Relaxed structures: Pm-3m KZnF3(100) on Pnma Sb2Se3(100)

3 cells of KZnF3(100) on 1 of Sb2Se3(100), with [010] along [010]; the film is strained by −1.1% and −3.9% in the plane and +2.2% along its normal. The learned potential PET-MAD placed the film on the substrate, for up to three pairs of terminations. DFT then relaxed up to 6 Å on each side of the interface, with the rest of the substrate held and the rest of the film rigid, and the same atoms of each slab alone.

The interface (45 F, 15 K, 16 Sb, 24 Se and 15 Zn atoms), relaxed in r2SCAN+rVV10:
115
Lattice="3.9915 0 0 0 11.6356 0 0 0 57.6" pbc="T T F"
Se 0.994 2.22 6.823
Se 2.988 5.281 7.641
Sb 2.986 0.526 7.696
Se 0.998 10.084 8.82
Sb 0.992 4.043 8.885
Sb 2.988 7.879 9.802
Se 2.992 1.492 10.074
Se 0.994 6.416 10.905
Sb 0.993 11.212 11.148
Se 2.994 9.385 11.973
Se 0.998 3.567 12.928
Sb 2.994 5.378 13.707
Se 2.994 0.633 13.919
Se 0.998 7.304 14.809
Sb 0.998 1.996 15.089
Sb 2.994 9.64 15.808
Se 2.994 4.331 16.089
Se 0.998 11.002 16.978
Sb 0.998 6.258 17.19
Se 2.994 8.068 17.97
Se 0.998 2.251 18.924
Sb 2.994 0.44 19.703
Se 2.994 5.184 19.916
Se 0.998 10.149 20.805
Sb 0.998 3.822 21.086
Sb 2.994 7.814 21.805
Se 2.994 1.487 22.085
Se 0.998 6.451 22.975
Sb 0.998 11.196 23.187
Se 2.994 9.385 23.966
Se 0.99 3.552 24.868
Sb 2.985 5.427 25.711
Se 2.986 0.693 25.913
Se 0.989 7.198 26.807
Sb 0.99 2.205 27.095
Sb 2.985 10.124 27.612
Se 2.986 4.223 28.029
Se 0.99 11.092 29.079
Sb 0.987 6.372 29.271
Se 2.983 8.105 29.768
F 2.97 2.02 31.935
F 2.97 5.834 32.031
F 0.974 0.133 32.338
Zn 2.969 0.127 32.346
F 0.974 3.936 32.253
Zn 2.97 3.919 32.284
Zn 2.972 7.849 32.298
F 0.977 7.779 32.394
F 2.97 9.838 32.438
K 0.974 2.04 34.305
F 2.97 3.923 34.297
K 0.976 5.875 34.275
F 2.972 7.747 34.319
K 0.975 9.783 34.297
F 2.97 0.226 34.353
F 0.975 3.964 36.347
F 2.97 9.78 36.318
F 0.975 0.081 36.388
Zn 2.971 0.089 36.388
F 2.97 2.033 36.417
Zn 2.971 3.962 36.38
F 2.97 5.892 36.376
F 0.975 7.84 36.382
Zn 2.971 7.835 36.368
F 2.971 0.084 38.426
K 0.975 2.023 38.426
F 2.971 3.962 38.426
K 0.975 5.902 38.426
F 2.971 7.841 38.426
K 0.975 9.78 38.426
F 0.975 0.084 40.489
Zn 2.971 0.084 40.489
F 2.971 2.023 40.489
F 0.975 3.962 40.489
Zn 2.971 3.962 40.489
F 2.971 5.902 40.489
F 0.975 7.841 40.489
Zn 2.971 7.841 40.489
F 2.971 9.78 40.489
F 2.971 0.084 42.551
K 0.975 2.023 42.551
F 2.971 3.962 42.551
K 0.975 5.902 42.551
F 2.971 7.841 42.551
K 0.975 9.78 42.551
F 0.975 0.084 44.614
Zn 2.971 0.084 44.614
F 2.971 2.023 44.614
F 0.975 3.962 44.614
Zn 2.971 3.962 44.614
F 2.971 5.902 44.614
F 0.975 7.841 44.614
Zn 2.971 7.841 44.614
F 2.971 9.78 44.614
K 0.973 2.019 46.645
K 0.973 5.898 46.645
K 0.973 9.776 46.645
F 2.97 0.083 46.669
F 2.97 3.961 46.669
F 2.97 7.84 46.669
F 0.971 0.082 48.703
Zn 2.966 0.084 48.74
F 2.967 2.023 48.697
F 0.971 3.96 48.703
Zn 2.966 3.962 48.74
F 2.967 5.902 48.697
F 0.971 7.839 48.703
Zn 2.966 7.841 48.74
F 2.967 9.78 48.697
K 0.972 2.022 50.64
K 0.972 5.901 50.64
K 0.972 9.779 50.64
F 2.966 0.083 50.774
F 2.966 3.961 50.774
F 2.966 7.84 50.774

The strained slab of Pm-3m KZnF3(100) alone (45 F, 15 K and 15 Zn atoms), relaxed in r2SCAN+rVV10:
75
Lattice="3.9915 0 0 0 11.6356 0 0 0 32" pbc="T T F"
F 2.966 2.023 6.696
F 2.967 5.901 6.695
F 2.966 9.78 6.697
F 0.972 0.084 6.811
Zn 2.968 0.085 6.838
F 0.971 3.961 6.812
Zn 2.967 3.962 6.84
F 0.973 7.839 6.811
Zn 2.968 7.84 6.84
K 0.974 2.022 8.791
K 0.974 5.898 8.791
K 0.974 9.779 8.787
F 2.969 0.081 8.851
F 2.969 3.96 8.853
F 2.969 7.837 8.853
F 0.975 0.081 10.902
Zn 2.97 0.083 10.908
F 2.968 2.022 10.9
F 0.974 3.959 10.903
Zn 2.97 3.962 10.909
F 2.968 5.901 10.901
F 0.974 7.838 10.902
Zn 2.97 7.84 10.908
F 2.968 9.779 10.901
F 2.973 0.081 12.957
K 0.977 2.02 12.957
F 2.973 3.959 12.957
K 0.977 5.899 12.957
F 2.973 7.838 12.957
K 0.977 9.777 12.957
F 0.977 0.081 15.02
Zn 2.973 0.081 15.02
F 2.973 2.02 15.02
F 0.977 3.959 15.02
Zn 2.973 3.959 15.02
F 2.973 5.899 15.02
F 0.977 7.838 15.02
Zn 2.973 7.838 15.02
F 2.973 9.777 15.02
F 2.973 0.081 17.082
K 0.977 2.02 17.082
F 2.973 3.959 17.082
K 0.977 5.899 17.082
F 2.973 7.838 17.082
K 0.977 9.777 17.082
F 0.977 0.081 19.145
Zn 2.973 0.081 19.145
F 2.973 2.02 19.145
F 0.977 3.959 19.145
Zn 2.973 3.959 19.145
F 2.973 5.899 19.145
F 0.977 7.838 19.145
Zn 2.973 7.838 19.145
F 2.973 9.777 19.145
F 2.971 0.08 21.2
K 0.975 2.016 21.176
F 2.971 3.958 21.2
K 0.975 5.895 21.176
F 2.971 7.837 21.2
K 0.975 9.773 21.176
F 0.973 0.079 23.234
F 2.969 2.02 23.228
F 0.973 3.957 23.234
F 2.969 5.899 23.228
F 0.973 7.836 23.234
F 2.969 9.777 23.228
Zn 2.968 0.081 23.271
Zn 2.968 3.959 23.271
Zn 2.968 7.838 23.271
K 0.974 2.019 25.171
K 0.974 5.898 25.171
K 0.974 9.776 25.171
F 2.968 0.08 25.305
F 2.968 3.958 25.305
F 2.968 7.837 25.305

The interface (45 F, 15 K, 16 Sb, 24 Se and 15 Zn atoms), relaxed in r2SCAN+rVV10:
115
Lattice="3.9915 0 0 0 11.6356 0 0 0 57.6" pbc="T T F"
Se 0.994 2.22 6.599
Se 2.988 5.281 7.417
Sb 2.986 0.526 7.472
Se 0.998 10.084 8.595
Sb 0.992 4.043 8.661
Sb 2.988 7.879 9.578
Se 2.992 1.492 9.85
Se 0.994 6.416 10.681
Sb 0.993 11.212 10.924
Se 2.994 9.385 11.749
Se 0.998 3.567 12.704
Sb 2.994 5.378 13.483
Se 2.994 0.633 13.695
Se 0.998 7.304 14.584
Sb 0.998 1.996 14.865
Sb 2.994 9.64 15.584
Se 2.994 4.331 15.865
Se 0.998 11.002 16.754
Sb 0.998 6.258 16.966
Se 2.994 8.068 17.745
Se 0.998 2.251 18.7
Sb 2.994 0.44 19.479
Se 2.994 5.184 19.691
Se 0.998 10.149 20.581
Sb 0.998 3.822 20.861
Sb 2.994 7.814 21.581
Se 2.994 1.487 21.861
Se 0.998 6.451 22.751
Sb 0.998 11.196 22.963
Se 2.994 9.385 23.742
Se 0.984 3.57 24.683
Sb 2.979 5.403 25.488
Se 2.98 0.63 25.709
Se 0.983 7.295 26.593
Sb 0.985 2.033 26.836
Sb 2.978 9.804 27.715
Se 2.978 4.316 27.842
Se 0.982 11.076 28.945
Sb 0.986 6.3 28.965
Se 2.976 8.058 29.751
F 2.917 6.197 32.322
F 2.919 2.372 32.363
F 2.923 10.161 32.407
K 0.925 0.418 32.487
K 0.923 4.273 32.512
K 0.933 8.248 32.557
F 0.924 2.373 34.435
Zn 2.919 2.368 34.395
F 2.92 4.309 34.443
F 0.924 6.248 34.406
Zn 2.92 6.243 34.376
F 2.922 8.181 34.425
Zn 2.922 10.134 34.42
F 2.92 0.437 34.475
F 0.926 10.128 34.473
K 0.924 0.437 36.496
F 2.919 2.38 36.468
K 0.924 4.31 36.49
F 2.919 6.25 36.456
K 0.924 8.18 36.496
F 2.92 10.114 36.474
F 2.92 0.43 38.521
F 0.924 2.37 38.521
Zn 2.92 2.37 38.521
F 2.92 4.309 38.521
F 0.924 6.248 38.521
Zn 2.92 6.248 38.521
F 2.92 8.188 38.521
F 0.924 10.127 38.521
Zn 2.92 10.127 38.521
K 0.924 0.43 40.583
F 2.92 2.37 40.583
K 0.924 4.309 40.583
F 2.92 6.248 40.583
K 0.924 8.188 40.583
F 2.92 10.127 40.583
F 2.92 0.43 42.646
F 0.924 2.37 42.646
Zn 2.92 2.37 42.646
F 2.92 4.309 42.646
F 0.924 6.248 42.646
Zn 2.92 6.248 42.646
F 2.92 8.188 42.646
F 0.924 10.127 42.646
Zn 2.92 10.127 42.646
K 0.924 0.43 44.708
F 2.92 2.37 44.708
K 0.924 4.309 44.708
F 2.92 6.248 44.708
K 0.924 8.188 44.708
F 2.92 10.127 44.708
F 2.916 0.432 46.764
F 0.922 2.369 46.763
Zn 2.917 2.372 46.756
F 2.916 4.311 46.764
F 0.922 6.248 46.763
Zn 2.917 6.25 46.756
F 2.916 8.189 46.764
F 0.922 10.127 46.763
Zn 2.917 10.129 46.756
F 2.917 2.369 48.811
F 2.917 6.248 48.811
F 2.917 10.126 48.811
K 0.92 0.43 48.868
K 0.92 4.308 48.868
K 0.92 8.187 48.868
F 0.918 2.371 50.847
Zn 2.914 2.372 50.823
F 0.918 6.249 50.847
Zn 2.914 6.251 50.823
F 0.918 10.128 50.847
Zn 2.914 10.129 50.823
F 2.912 0.432 50.972
F 2.912 4.311 50.972
F 2.912 8.189 50.972

The strained slab of Pm-3m KZnF3(100) alone (45 F, 15 K and 15 Zn atoms), relaxed in r2SCAN+rVV10:
75
Lattice="3.9915 0 0 0 11.6356 0 0 0 32" pbc="T T F"
F 2.912 2.365 6.697
F 2.913 6.241 6.696
F 2.912 10.126 6.695
K 0.917 0.425 6.833
K 0.917 4.305 6.831
K 0.921 8.185 6.831
Zn 2.913 2.367 8.729
Zn 2.913 6.245 8.729
Zn 2.913 10.124 8.729
F 2.913 0.427 8.774
F 0.918 2.364 8.765
F 2.913 4.305 8.772
F 0.918 6.243 8.766
F 2.913 8.184 8.765
F 0.918 10.121 8.765
K 0.921 0.427 10.825
F 2.915 2.366 10.8
K 0.921 4.304 10.825
F 2.915 6.246 10.8
K 0.921 8.181 10.826
F 2.915 10.12 10.799
F 2.916 0.427 12.854
F 0.92 2.366 12.854
Zn 2.916 2.366 12.854
F 2.916 4.306 12.854
F 0.92 6.245 12.854
Zn 2.916 6.245 12.854
F 2.916 8.184 12.854
F 0.92 10.124 12.854
Zn 2.916 10.124 12.854
K 0.92 0.427 14.916
F 2.916 2.366 14.916
K 0.92 4.306 14.916
F 2.916 6.245 14.916
K 0.92 8.184 14.916
F 2.916 10.124 14.916
F 2.916 0.427 16.979
F 0.92 2.366 16.979
Zn 2.916 2.366 16.979
F 2.916 4.306 16.979
F 0.92 6.245 16.979
Zn 2.916 6.245 16.979
F 2.916 8.184 16.979
F 0.92 10.124 16.979
Zn 2.916 10.124 16.979
K 0.92 0.427 19.041
F 2.916 2.366 19.041
K 0.92 4.306 19.041
F 2.916 6.245 19.041
K 0.92 8.184 19.041
F 2.916 10.124 19.041
F 2.913 0.429 21.097
F 0.919 2.366 21.096
Zn 2.914 2.368 21.089
F 2.913 4.307 21.097
F 0.919 6.245 21.096
Zn 2.914 6.247 21.089
F 2.913 8.186 21.097
F 0.919 10.123 21.096
Zn 2.914 10.126 21.089
F 2.913 2.366 23.144
F 2.913 6.245 23.144
F 2.913 10.123 23.144
K 0.916 0.426 23.201
K 0.916 4.305 23.201
K 0.916 8.184 23.201
F 0.915 2.368 25.18
Zn 2.91 2.369 25.156
F 0.915 6.246 25.18
Zn 2.91 6.247 25.156
F 0.915 10.125 25.18
Zn 2.91 10.126 25.156
F 2.909 0.429 25.305
F 2.909 4.307 25.305
F 2.909 8.186 25.305
